Relaxed structures from a DFT study of the 180° domain wall on (11-20) in wurtzite BeO

They can include metastable forms and reference structures, such as a clean host or a free molecule. Learned potentials proposed many of the starting structures, and made any amorphous part.

The unit cell (BeO), relaxed in r2SCAN+rVV10:
{"group": "P6_3mc", "cell": {"a": 2.687, "c": 4.364}, "sites": [["Be", "2b", "1/3", "2/3", 0.0612], ["O", "2b", "1/3", "2/3", 0.4388]]}

The unit cell (BeO), relaxed in LDA:
{"group": "P6_3mc", "cell": {"a": 2.665, "c": 4.329}, "sites": [["Be", "2b", "1/3", "2/3", 0.0612], ["O", "2b", "1/3", "2/3", 0.4388]]}

The unit cell (BeO), relaxed in HSE06:
{"group": "P6_3mc", "cell": {"a": 2.685, "c": 4.357}, "sites": [["Be", "2b", "1/3", "2/3", 0.0611], ["O", "2b", "1/3", "2/3", 0.4389]]}

The unit cell (BeO), relaxed in r2SCAN:
{"group": "P6_3mc", "cell": {"a": 2.691, "c": 4.37}, "sites": [["Be", "2b", "1/3", "2/3", 0.0611], ["O", "2b", "1/3", "2/3", 0.4389]]}

The unit cell (BeO), relaxed in PBEsol:
{"group": "P6_3mc", "cell": {"a": 2.692, "c": 4.371}, "sites": [["Be", "2b", "1/3", "2/3", 0.0611], ["O", "2b", "1/3", "2/3", 0.4389]]}
